Relaxed structures from a DFT study of these cases:
- MoO2Cl2 adsorbed on a full inhibitor layer of diethyl sulfide (bound by Et2S → C2H5S* + C2H5*; 2.2 per nm²) on bare TiN(100)
- the reaction MoO2Cl2 → MoO2Cl* + Cl* at a full inhibitor layer of diethyl sulfide (bound by Et2S → C2H5S* + C2H5*; 2.2 per nm²) on bare TiN(100)
- MoO2Cl2 adsorbed on a full inhibitor layer of diethyl sulfide (bound by Et2S → C2H5S* + C2H5*; 2.2 per nm²), less one molecule per cell, on bare TiN(100)
- the reaction MoO2Cl2 → MoO2Cl* + Cl* at a full inhibitor layer of diethyl sulfide (bound by Et2S → C2H5S* + C2H5*; 2.2 per nm²), less one molecule per cell, on bare TiN(100)

They can include metastable forms and reference structures, such as a clean host or a free molecule. Learned potentials proposed many of the starting structures, and made any amorphous part.

A slab (C16H40N80S4Ti80), relaxed in r2SCAN+rVV10 with the first 80 atoms held:
220
Lattice="13.3585 0 0 0 13.3585 0 0 0 25" pbc="T T F"
N 0 0 6
N 6.679 0 6
Ti 4.676 0.668 6
Ti 11.355 0.668 6
N 2.672 1.336 6
N 9.351 1.336 6
Ti 0.668 2.004 6
Ti 7.347 2.004 6
N 5.343 2.672 6
N 12.023 2.672 6
Ti 3.34 3.34 6
Ti 10.019 3.34 6
N 1.336 4.008 6
N 8.015 4.008 6
Ti 6.011 4.676 6
Ti 12.691 4.676 6
N 4.008 5.343 6
N 10.687 5.343 6
Ti 2.004 6.011 6
Ti 8.683 6.011 6
N 0 6.679 6
N 6.679 6.679 6
Ti 4.676 7.347 6
Ti 11.355 7.347 6
N 2.672 8.015 6
N 9.351 8.015 6
Ti 0.668 8.683 6
Ti 7.347 8.683 6
N 5.343 9.351 6
N 12.023 9.351 6
Ti 3.34 10.019 6
Ti 10.019 10.019 6
N 1.336 10.687 6
N 8.015 10.687 6
Ti 6.011 11.355 6
Ti 12.691 11.355 6
N 4.008 12.023 6
N 10.687 12.023 6
Ti 2.004 12.691 6
Ti 8.683 12.691 6
Ti 0 0 8.112
Ti 6.679 0 8.112
N 4.676 0.668 8.112
N 11.355 0.668 8.112
Ti 2.672 1.336 8.112
Ti 9.351 1.336 8.112
N 0.668 2.004 8.112
N 7.347 2.004 8.112
Ti 5.343 2.672 8.112
Ti 12.023 2.672 8.112
N 3.34 3.34 8.112
N 10.019 3.34 8.112
Ti 1.336 4.008 8.112
Ti 8.015 4.008 8.112
N 6.011 4.676 8.112
N 12.691 4.676 8.112
Ti 4.008 5.343 8.112
Ti 10.687 5.343 8.112
N 2.004 6.011 8.112
N 8.683 6.011 8.112
Ti 0 6.679 8.112
Ti 6.679 6.679 8.112
N 4.676 7.347 8.112
N 11.355 7.347 8.112
Ti 2.672 8.015 8.112
Ti 9.351 8.015 8.112
N 0.668 8.683 8.112
N 7.347 8.683 8.112
Ti 5.343 9.351 8.112
Ti 12.023 9.351 8.112
N 3.34 10.019 8.112
N 10.019 10.019 8.112
Ti 1.336 10.687 8.112
Ti 8.015 10.687 8.112
N 6.011 11.355 8.112
N 12.691 11.355 8.112
Ti 4.008 12.023 8.112
Ti 10.687 12.023 8.112
N 2.004 12.691 8.112
N 8.683 12.691 8.112
Ti 4.705 0.64 10.237
Ti 11.356 0.682 10.214
N 2.68 1.331 10.24
N 9.342 1.335 10.246
Ti 0.65 1.993 10.2
Ti 7.321 1.982 10.238
Ti 3.361 3.341 10.214
Ti 10.046 3.357 10.235
N 1.332 4.016 10.242
N 8.023 4.005 10.244
Ti 6.004 4.674 10.202
Ti 12.645 4.675 10.232
Ti 2.036 6.036 10.224
Ti 8.741 6.02 10.232
N 6.685 6.681 10.235
Ti 4.628 7.343 10.222
N 2.668 8.021 10.241
Ti 0.688 8.678 10.234
Ti 7.358 8.702 10.214
N 5.339 9.354 10.244
Ti 3.332 10.013 10.245
Ti 10.026 9.995 10.214
Ti 5.994 11.385 10.245
Ti 12.698 11.351 10.219
N 10.678 12.024 10.243
Ti 2.02 12.676 10.234
Ti 8.634 12.672 10.23
N 0.001 -0.001 10.261
N 6.679 -0.001 10.252
N 5.343 2.669 10.272
N 12.024 2.67 10.267
N 4.011 5.337 10.257
N 10.692 5.351 10.255
N 0 6.674 10.251
Ti 11.344 7.358 10.255
N 9.35 8.02 10.271
N 12.033 9.346 10.26
N 1.334 10.686 10.256
N 8.007 10.683 10.272
N 4.002 12.017 10.255
Ti 2.679 1.32 12.235
Ti 9.333 1.321 12.243
N 0.721 2.032 12.23
Ti 1.343 4.004 12.215
Ti 8.038 4.012 12.242
N 6.073 4.698 12.25
Ti -0.001 6.68 12.243
Ti 6.686 6.676 12.203
N 7.286 8.653 12.243
Ti 5.33 9.335 12.242
N 10.055 10.038 12.241
Ti 10.695 12.016 12.225
N 11.295 0.637 12.275
Ti 5.33 2.726 12.348
N 3.292 3.309 12.269
N 4.679 7.335 12.348
N 0.687 8.658 12.313
Ti 1.317 10.689 12.273
N 12.694 11.403 12.296
N 1.978 12.698 12.332
N 8.684 12.668 12.345
Ti 13.341 0.046 12.366
N 4.679 0.677 12.35
N 7.348 2.03 12.354
Ti 12.033 2.638 12.371
N 10.025 3.317 12.356
N 12.701 4.672 12.384
Ti 4.031 5.32 12.373
N 2.007 5.987 12.357
N 8.677 6.033 12.359
N 11.364 7.363 12.412
Ti 9.333 8.054 12.378
N 3.331 10.009 12.383
Ti 8.018 10.661 12.38
N 6.007 11.34 12.407
Ti 6.675 0.007 12.528
Ti 10.686 5.344 12.54
Ti 12.037 9.375 12.451
Ti 3.999 12.018 12.529
Ti 2.672 7.989 12.561
S 12.954 1.473 14.527
H 2.399 0.699 14.562
H 8.795 1.373 14.608
H 8.674 3.819 14.628
S 4.762 4.311 14.571
H 6.202 7.676 14.639
S 8.822 9.494 14.559
C 3.671 12.288 14.637
C 6.932 0.211 14.655
C 10.427 5.137 14.669
C 2.581 7.749 14.694
H 5.718 9.402 14.689
S 12.39 10.07 14.714
H 4.117 1.047 14.919
H 2.693 3.131 14.949
H 1.688 7.133 14.871
H 3.436 7.099 14.932
H 2.854 11.605 14.891
H 11.109 0.035 15.046
H 6.243 1.005 14.968
H 11.174 4.395 14.98
H 8.302 5.519 14.987
H 8.992 13.01 15.009
C 3.305 0.335 15.083
C 8.336 0.514 15.14
C 9.04 4.728 15.145
H 10.716 6.089 15.131
H 6.577 12.639 15.113
H 4.559 11.932 15.175
C 6.178 8.577 15.256
H 1.687 9.598 15.409
C 3.248 3.894 15.506
H 2.631 4.797 15.542
H 3.444 9.591 15.472
C 11.719 0.723 15.636
H 12.954 7.903 15.583
H 11.205 8.193 15.602
C 2.559 8.967 15.606
C 12.178 8.637 15.822
C 7.548 8.971 15.766
H 11.064 1.519 15.999
H 3.026 0.4 16.142
H 5.503 8.362 16.088
H 8.388 0.805 16.197
H 9 4.462 16.208
H 7.984 8.141 16.327
H 13.038 12.557 16.409
H 7.453 9.81 16.458
H 2.518 8.69 16.667
C 12.387 13.347 16.785
H 4.233 2.547 16.884
C 3.566 3.41 16.911
C 12.262 9.062 17.277
H 12.982 0.674 17.391
H 2.648 3.118 17.427
H 11.631 12.884 17.425
H 4.053 4.196 17.489
H 13.221 9.537 17.492
H 11.47 9.775 17.511
H 12.153 8.196 17.934

A slab (C16Cl2H40MoN80O2S4Ti80, net moment 0.8 μB), relaxed in r2SCAN+rVV10 with the first 80 atoms held:
225
Lattice="13.3585 0 0 0 13.3585 0 0 0 25" pbc="T T F"
N 0 0 6
N 6.679 0 6
Ti 4.676 0.668 6
Ti 11.355 0.668 6
N 2.672 1.336 6
N 9.351 1.336 6
Ti 0.668 2.004 6
Ti 7.347 2.004 6
N 5.343 2.672 6
N 12.023 2.672 6
Ti 3.34 3.34 6
Ti 10.019 3.34 6
N 1.336 4.008 6
N 8.015 4.008 6
Ti 6.011 4.676 6
Ti 12.691 4.676 6
N 4.008 5.343 6
N 10.687 5.343 6
Ti 2.004 6.011 6
Ti 8.683 6.011 6
N 0 6.679 6
N 6.679 6.679 6
Ti 4.676 7.347 6
Ti 11.355 7.347 6
N 2.672 8.015 6
N 9.351 8.015 6
Ti 0.668 8.683 6
Ti 7.347 8.683 6
N 5.343 9.351 6
N 12.023 9.351 6
Ti 3.34 10.019 6
Ti 10.019 10.019 6
N 1.336 10.687 6
N 8.015 10.687 6
Ti 6.011 11.355 6
Ti 12.691 11.355 6
N 4.008 12.023 6
N 10.687 12.023 6
Ti 2.004 12.691 6
Ti 8.683 12.691 6
Ti 0 0 8.112
Ti 6.679 0 8.112
N 4.676 0.668 8.112
N 11.355 0.668 8.112
Ti 2.672 1.336 8.112
Ti 9.351 1.336 8.112
N 0.668 2.004 8.112
N 7.347 2.004 8.112
Ti 5.343 2.672 8.112
Ti 12.023 2.672 8.112
N 3.34 3.34 8.112
N 10.019 3.34 8.112
Ti 1.336 4.008 8.112
Ti 8.015 4.008 8.112
N 6.011 4.676 8.112
N 12.691 4.676 8.112
Ti 4.008 5.343 8.112
Ti 10.687 5.343 8.112
N 2.004 6.011 8.112
N 8.683 6.011 8.112
Ti 0 6.679 8.112
Ti 6.679 6.679 8.112
N 4.676 7.347 8.112
N 11.355 7.347 8.112
Ti 2.672 8.015 8.112
Ti 9.351 8.015 8.112
N 0.668 8.683 8.112
N 7.347 8.683 8.112
Ti 5.343 9.351 8.112
Ti 12.023 9.351 8.112
N 3.34 10.019 8.112
N 10.019 10.019 8.112
Ti 1.336 10.687 8.112
Ti 8.015 10.687 8.112
N 6.011 11.355 8.112
N 12.691 11.355 8.112
Ti 4.008 12.023 8.112
Ti 10.687 12.023 8.112
N 2.004 12.691 8.112
N 8.683 12.691 8.112
Ti 4.704 0.646 10.221
Ti 11.371 0.631 10.236
N 2.68 1.335 10.234
N 9.355 1.331 10.247
Ti 0.638 1.959 10.208
Ti 7.325 1.982 10.218
Ti 10.059 3.347 10.221
Ti 3.355 3.352 10.208
N 1.331 4.007 10.247
N 8.024 4.003 10.229
Ti 6.003 4.684 10.198
Ti 12.658 4.669 10.23
N 10.693 5.337 10.249
Ti 2.033 6.041 10.228
Ti 8.737 6.016 10.218
N 0.003 6.678 10.246
N 6.685 6.69 10.235
Ti 11.339 7.335 10.243
Ti 4.629 7.354 10.225
N 2.667 8.029 10.25
Ti 7.362 8.709 10.241
N 5.342 9.357 10.247
Ti 5.996 11.389 10.237
Ti 12.676 11.378 10.239
N 4.001 12.024 10.245
Ti 2 12.675 10.229
Ti 8.666 12.664 10.245
N 6.686 0.004 10.253
N 5.343 2.677 10.264
N 12.026 2.652 10.257
N 4.01 5.345 10.254
N 9.354 8.026 10.257
Ti 0.69 8.695 10.255
N 12.028 9.345 10.254
Ti 3.333 10.02 10.257
Ti 10.027 10.025 10.254
N 1.327 10.691 10.277
N 8.007 10.687 10.251
N 10.673 12.015 10.262
N 0 13.353 10.266
Ti 2.686 1.324 12.221
Ti 9.338 1.328 12.243
N 0.719 1.992 12.248
Ti 1.348 4.007 12.219
Ti 8.034 4.021 12.224
N 6.074 4.707 12.241
Ti 6.689 6.685 12.205
Ti 13.356 6.661 12.241
N 11.338 0.619 12.318
N 4.693 0.702 12.323
N 7.357 2.051 12.287
Ti 5.323 2.744 12.338
N 3.291 3.313 12.264
N 10.028 3.301 12.313
N 8.678 6.011 12.321
N 4.69 7.341 12.344
Ti 9.344 7.988 12.336
N 7.33 8.675 12.334
Ti 5.327 9.328 12.259
Ti 12.034 9.33 12.337
N 10.007 9.998 12.347
Ti 7.968 10.687 12.344
Ti 1.32 10.752 12.344
N 5.988 11.376 12.348
N 12.66 11.359 12.252
N 2.017 12.73 12.263
N 8.664 12.71 12.321
Ti 12.047 2.642 12.362
N 12.698 4.663 12.38
Ti 4.034 5.337 12.368
N 2.003 5.987 12.36
N 11.363 7.323 12.356
N 0.683 8.675 12.358
N 3.332 10.031 12.401
Ti 6.672 0.077 12.54
Ti 10.684 5.303 12.519
Ti 4.038 12.023 12.511
Ti 10.692 12.017 12.549
Ti 2.65 8.013 12.562
Ti 0.004 0.042 12.741
H 8.849 1.716 14.426
H 8.41 3.742 14.417
O 10.645 11.821 14.385
H 2.552 0.702 14.538
C 6.915 0.684 14.611
S 12.911 1.826 14.579
S 4.764 4.326 14.558
C 10.293 4.884 14.627
H 6.346 8.287 14.62
H 5.118 9.617 14.592
C 3.901 12.343 14.621
C 2.698 7.745 14.703
Cl 0.616 12.062 14.665
H 6.318 1.591 14.772
H 10.94 4.025 14.842
H 11.749 7.04 14.828
S 12.298 9.365 14.846
H 4.247 1.109 14.936
H 8.201 5.439 14.915
H 2.006 6.916 14.897
H 3.69 7.312 14.884
Cl 9.273 8.026 14.947
S 7.858 10.958 14.897
H 8.955 0.04 15.016
C 8.346 0.942 15.044
H 2.713 3.125 14.957
C 8.855 4.569 15.009
H 0.133 7.359 14.97
H 3.177 11.597 14.956
C 3.462 0.365 15.073
H 4.87 12.084 15.064
C 5.808 9.023 15.214
H 6.479 13.262 15.241
H 10.637 5.695 15.273
C 12.498 7.629 15.347
H 11.159 0.41 15.389
Mo 10.128 10.276 15.366
C 3.262 3.897 15.506
H 2.635 4.792 15.542
H 1.434 9.331 15.517
H 3.136 9.708 15.543
C 2.423 8.892 15.665
C 11.676 1.273 15.807
H 10.955 2.085 15.931
H 5.172 8.49 15.922
C 6.768 9.926 15.948
H 8.742 4.202 16.036
H 3.149 0.4 16.124
H 8.427 1.359 16.056
H 7.411 9.342 16.606
H 6.226 10.648 16.562
H 2.48 8.575 16.715
C 12.433 7.438 16.848
H 4.278 2.575 16.886
C 3.597 3.426 16.911
H 13.061 0.117 16.994
O 10.221 10.549 17.008
C 12.34 0.922 17.128
H 12.621 6.391 17.096
H 11.446 7.706 17.23
H 2.686 3.119 17.432
H 13.176 8.054 17.356
H 4.072 4.223 17.483
H 12.858 1.785 17.551
H 11.584 0.588 17.844

A slab (C12Cl2H30MoN80O2S3Ti80), relaxed in r2SCAN+rVV10 with the first 80 atoms held:
210
Lattice="13.3585 0 0 0 13.3585 0 0 0 25" pbc="T T F"
N 0 0 6
N 6.679 0 6
Ti 4.676 0.668 6
Ti 11.355 0.668 6
N 2.672 1.336 6
N 9.351 1.336 6
Ti 0.668 2.004 6
Ti 7.347 2.004 6
N 5.343 2.672 6
N 12.023 2.672 6
Ti 3.34 3.34 6
Ti 10.019 3.34 6
N 1.336 4.008 6
N 8.015 4.008 6
Ti 6.011 4.676 6
Ti 12.691 4.676 6
N 4.008 5.343 6
N 10.687 5.343 6
Ti 2.004 6.011 6
Ti 8.683 6.011 6
N 0 6.679 6
N 6.679 6.679 6
Ti 4.676 7.347 6
Ti 11.355 7.347 6
N 2.672 8.015 6
N 9.351 8.015 6
Ti 0.668 8.683 6
Ti 7.347 8.683 6
N 5.343 9.351 6
N 12.023 9.351 6
Ti 3.34 10.019 6
Ti 10.019 10.019 6
N 1.336 10.687 6
N 8.015 10.687 6
Ti 6.011 11.355 6
Ti 12.691 11.355 6
N 4.008 12.023 6
N 10.687 12.023 6
Ti 2.004 12.691 6
Ti 8.683 12.691 6
Ti 0 0 8.112
Ti 6.679 0 8.112
N 4.676 0.668 8.112
N 11.355 0.668 8.112
Ti 2.672 1.336 8.112
Ti 9.351 1.336 8.112
N 0.668 2.004 8.112
N 7.347 2.004 8.112
Ti 5.343 2.672 8.112
Ti 12.023 2.672 8.112
N 3.34 3.34 8.112
N 10.019 3.34 8.112
Ti 1.336 4.008 8.112
Ti 8.015 4.008 8.112
N 6.011 4.676 8.112
N 12.691 4.676 8.112
Ti 4.008 5.343 8.112
Ti 10.687 5.343 8.112
N 2.004 6.011 8.112
N 8.683 6.011 8.112
Ti 0 6.679 8.112
Ti 6.679 6.679 8.112
N 4.676 7.347 8.112
N 11.355 7.347 8.112
Ti 2.672 8.015 8.112
Ti 9.351 8.015 8.112
N 0.668 8.683 8.112
N 7.347 8.683 8.112
Ti 5.343 9.351 8.112
Ti 12.023 9.351 8.112
N 3.34 10.019 8.112
N 10.019 10.019 8.112
Ti 1.336 10.687 8.112
Ti 8.015 10.687 8.112
N 6.011 11.355 8.112
N 12.691 11.355 8.112
Ti 4.008 12.023 8.112
Ti 10.687 12.023 8.112
N 2.004 12.691 8.112
N 8.683 12.691 8.112
N 6.679 0.005 10.238
Ti 11.356 0.65 10.218
Ti 4.71 0.684 10.216
N 2.673 1.333 10.231
N 9.342 1.336 10.246
Ti 0.642 1.999 10.196
Ti 7.318 1.983 10.22
Ti 3.356 3.345 10.202
Ti 10.052 3.355 10.225
N 1.332 4.019 10.236
N 8.023 4.004 10.24
Ti 6.005 4.668 10.212
Ti 12.652 4.677 10.225
N 10.693 5.343 10.247
Ti 2.037 6.039 10.225
Ti 8.738 6.014 10.21
N 0.002 6.675 10.248
N 6.687 6.684 10.24
Ti 4.643 7.344 10.213
Ti 11.34 7.352 10.247
N 2.673 8.016 10.244
Ti 0.68 8.681 10.239
Ti 7.373 8.705 10.231
N 5.35 9.354 10.244
Ti 3.332 9.981 10.22
N 1.327 10.688 10.248
Ti 12.663 11.348 10.244
Ti 6.022 11.386 10.222
N 3.999 12.023 10.239
Ti 1.977 12.691 10.227
Ti 8.658 12.664 10.239
N 5.342 2.681 10.265
N 12.021 2.662 10.263
N 4.013 5.34 10.258
N 9.356 8.021 10.273
N 12.027 9.346 10.271
Ti 10.025 10.016 10.275
N 8.013 10.686 10.268
N 10.674 12.017 10.272
N 13.349 13.355 10.272
Ti 2.666 1.324 12.213
Ti 9.319 1.33 12.234
N 0.724 2.032 12.222
N 3.282 3.314 12.239
Ti 1.344 4.007 12.21
Ti 8.036 4.014 12.236
Ti 0.026 6.668 12.245
Ti 6.678 6.683 12.211
Ti 5.327 9.342 12.248
Ti 1.342 10.699 12.244
Ti 3.998 12.032 12.217
N 11.294 0.647 12.281
N 7.34 2.035 12.334
N 10.029 3.308 12.333
N 6.072 4.703 12.265
N 8.681 6.009 12.33
N 4.695 7.327 12.32
N 0.714 8.666 12.309
N 7.324 8.665 12.327
N 3.336 10.044 12.324
N 10.017 10.018 12.342
N 5.973 11.374 12.325
N 8.646 12.71 12.326
Ti 13.349 0.035 12.379
N 4.653 0.682 12.351
Ti 12.043 2.64 12.375
Ti 5.32 2.733 12.363
N 12.705 4.662 12.377
Ti 4.035 5.326 12.363
N 2.016 6 12.398
N 11.384 7.319 12.355
Ti 9.322 7.947 12.441
Ti 12.034 9.338 12.449
Ti 7.965 10.702 12.404
N 12.704 11.367 12.366
N 2.001 12.699 12.392
Ti 6.638 0.046 12.536
Ti 10.711 5.306 12.522
Ti 2.697 8.01 12.514
Ti 10.707 12.082 12.459
O 9.512 8.301 14.316
O 10.546 11.757 14.317
S 12.939 1.566 14.527
C 6.651 0.38 14.646
S 4.726 4.138 14.552
H 8.247 4.465 14.554
C 10.339 5.136 14.629
H 0.246 6.577 14.644
C 3.103 8.239 14.621
H 4.573 9.861 14.586
H 8.554 1.425 14.661
H 2.352 3.715 14.706
H 5.285 8.224 14.691
Mo 10.07 10.007 14.685
H 6.009 1.249 14.835
H 3.449 1.426 14.791
Cl 7.67 10.611 14.811
H 9.429 3.188 14.937
H 10.122 6.167 14.919
S 12.417 9.396 14.888
H 2.279 8.845 15.021
C 4.441 8.85 15.009
H 10.804 0.622 15.083
C 9.199 4.244 15.082
H 11.274 4.83 15.118
H 3.014 7.237 15.059
H 6.176 12.877 15.132
C 8.036 0.625 15.219
H 8.661 13.093 15.182
C 3.211 3.509 15.358
H 11.358 7.367 15.564
C 11.637 1.007 15.673
C 3.272 2.031 15.69
C 0.101 6.896 15.687
C 12.292 7.838 15.853
H 1.04 7.333 16.019
H 2.335 1.698 16.141
H 8.932 4.374 16.137
H 4.579 8.989 16.087
H 12.495 12.423 16.067
H 11.293 1.892 16.214
H 8.021 0.978 16.258
H 3.065 4.104 16.261
H 13.272 5.985 16.26
H 4.098 1.813 16.369
C 12.147 13.296 16.622
H 12.198 8.167 16.888
Cl 10.011 10.053 17.016
H 12.97 0.314 17.233
H 11.344 12.963 17.283

A slab (C12Cl2H30MoN80O2S3Ti80), relaxed in r2SCAN+rVV10 with the first 80 atoms held:
210
Lattice="13.3585 0 0 0 13.3585 0 0 0 25" pbc="T T F"
N 0 0 6
N 6.679 0 6
Ti 4.676 0.668 6
Ti 11.355 0.668 6
N 2.672 1.336 6
N 9.351 1.336 6
Ti 0.668 2.004 6
Ti 7.347 2.004 6
N 5.343 2.672 6
N 12.023 2.672 6
Ti 3.34 3.34 6
Ti 10.019 3.34 6
N 1.336 4.008 6
N 8.015 4.008 6
Ti 6.011 4.676 6
Ti 12.691 4.676 6
N 4.008 5.343 6
N 10.687 5.343 6
Ti 2.004 6.011 6
Ti 8.683 6.011 6
N 0 6.679 6
N 6.679 6.679 6
Ti 4.676 7.347 6
Ti 11.355 7.347 6
N 2.672 8.015 6
N 9.351 8.015 6
Ti 0.668 8.683 6
Ti 7.347 8.683 6
N 5.343 9.351 6
N 12.023 9.351 6
Ti 3.34 10.019 6
Ti 10.019 10.019 6
N 1.336 10.687 6
N 8.015 10.687 6
Ti 6.011 11.355 6
Ti 12.691 11.355 6
N 4.008 12.023 6
N 10.687 12.023 6
Ti 2.004 12.691 6
Ti 8.683 12.691 6
Ti 0 0 8.112
Ti 6.679 0 8.112
N 4.676 0.668 8.112
N 11.355 0.668 8.112
Ti 2.672 1.336 8.112
Ti 9.351 1.336 8.112
N 0.668 2.004 8.112
N 7.347 2.004 8.112
Ti 5.343 2.672 8.112
Ti 12.023 2.672 8.112
N 3.34 3.34 8.112
N 10.019 3.34 8.112
Ti 1.336 4.008 8.112
Ti 8.015 4.008 8.112
N 6.011 4.676 8.112
N 12.691 4.676 8.112
Ti 4.008 5.343 8.112
Ti 10.687 5.343 8.112
N 2.004 6.011 8.112
N 8.683 6.011 8.112
Ti 0 6.679 8.112
Ti 6.679 6.679 8.112
N 4.676 7.347 8.112
N 11.355 7.347 8.112
Ti 2.672 8.015 8.112
Ti 9.351 8.015 8.112
N 0.668 8.683 8.112
N 7.347 8.683 8.112
Ti 5.343 9.351 8.112
Ti 12.023 9.351 8.112
N 3.34 10.019 8.112
N 10.019 10.019 8.112
Ti 1.336 10.687 8.112
Ti 8.015 10.687 8.112
N 6.011 11.355 8.112
N 12.691 11.355 8.112
Ti 4.008 12.023 8.112
Ti 10.687 12.023 8.112
N 2.004 12.691 8.112
N 8.683 12.691 8.112
N 6.68 0.005 10.239
Ti 11.354 0.648 10.221
Ti 4.71 0.682 10.217
N 2.674 1.333 10.23
N 9.342 1.336 10.247
Ti 0.64 2 10.196
Ti 7.319 1.983 10.22
Ti 3.355 3.346 10.203
Ti 10.051 3.353 10.225
N 1.332 4.019 10.238
N 8.024 4.005 10.239
Ti 6.005 4.668 10.209
Ti 12.656 4.68 10.231
N 10.693 5.343 10.246
Ti 2.033 6.039 10.231
Ti 8.737 6.017 10.209
N 6.686 6.685 10.238
Ti 4.643 7.343 10.217
Ti 11.344 7.351 10.249
N 2.673 8.015 10.243
Ti 0.681 8.675 10.243
Ti 7.372 8.706 10.232
N 5.35 9.354 10.243
Ti 3.333 9.982 10.222
N 1.327 10.686 10.249
Ti 12.663 11.349 10.241
Ti 6.022 11.384 10.224
N 4 12.023 10.241
Ti 1.978 12.688 10.228
Ti 8.658 12.665 10.242
N 5.343 2.679 10.261
N 12.021 2.662 10.266
N 4.012 5.338 10.261
N 0.002 6.675 10.251
N 9.357 8.021 10.271
N 12.027 9.347 10.269
Ti 10.025 10.017 10.273
N 8.013 10.686 10.268
N 10.674 12.016 10.273
N 13.35 13.355 10.271
Ti 2.668 1.328 12.207
Ti 9.32 1.333 12.238
N 0.725 2.031 12.219
N 3.284 3.31 12.245
Ti 1.341 4.01 12.215
Ti 8.032 4.02 12.236
Ti 6.677 6.688 12.208
Ti 5.326 9.344 12.249
Ti 1.345 10.694 12.247
Ti 3.999 12.032 12.221
N 11.294 0.646 12.284
N 7.34 2.036 12.327
N 10.027 3.309 12.338
N 6.073 4.708 12.259
N 8.68 6.014 12.317
Ti 0.024 6.669 12.268
N 4.694 7.326 12.328
N 11.379 7.326 12.335
N 0.718 8.663 12.303
N 7.325 8.664 12.331
N 3.337 10.041 12.331
N 10.016 10.016 12.342
N 5.976 11.373 12.335
N 8.649 12.709 12.326
Ti 13.35 0.032 12.379
N 4.655 0.683 12.36
Ti 12.046 2.638 12.376
Ti 5.336 2.726 12.363
N 12.7 4.658 12.378
Ti 4.03 5.307 12.365
N 2.019 5.997 12.393
Ti 9.331 7.947 12.446
Ti 12.039 9.345 12.443
Ti 7.957 10.701 12.399
N 12.703 11.371 12.35
N 2 12.699 12.391
Ti 6.64 0.044 12.535
Ti 10.697 5.303 12.508
Ti 2.704 8.006 12.508
Ti 10.699 12.079 12.475
O 9.559 8.272 14.322
O 10.546 11.75 14.322
H 12.497 6.48 14.445
S 12.957 1.552 14.523
H 8.581 3.77 14.503
S 4.809 4.049 14.544
C 6.699 0.401 14.644
H 8.58 1.511 14.638
C 10.333 5.104 14.631
C 3.054 8.221 14.639
H 4.621 9.756 14.555
H 3.049 2.411 14.748
H 0.851 7.018 14.702
Mo 10.129 9.973 14.683
H 1.885 4.648 14.821
H 5.224 8.093 14.803
Cl 7.72 10.601 14.815
H 6.025 1.24 14.858
H 8.205 5.476 14.885
S 12.498 9.515 14.858
H 11.081 4.387 14.998
C 8.932 4.675 15.042
C 4.41 8.786 15.041
H 2.247 8.862 15.025
H 10.824 0.611 15.075
H 10.545 6.075 15.091
H 2.928 7.234 15.101
H 6.275 12.872 15.13
H 8.733 13.167 15.128
C 8.089 0.686 15.189
C 13.244 6.816 15.171
C 3.415 3.225 15.387
C 11.649 1.004 15.668
C 2.281 4.17 15.725
H 0.027 5.979 15.858
C 12.726 8.03 15.914
H 8.85 4.383 16.095
H 4.507 9.003 16.111
H 12.499 12.426 16.098
H 8.087 1.02 16.234
H 11.297 1.898 16.192
H 1.461 3.635 16.209
H 3.822 2.759 16.286
H 2.623 4.976 16.378
H 11.766 7.833 16.39
C 12.15 13.308 16.637
H 0.072 8.34 16.686
Cl 10.081 9.978 17.016
H 12.968 0.332 17.249
H 11.34 12.988 17.296
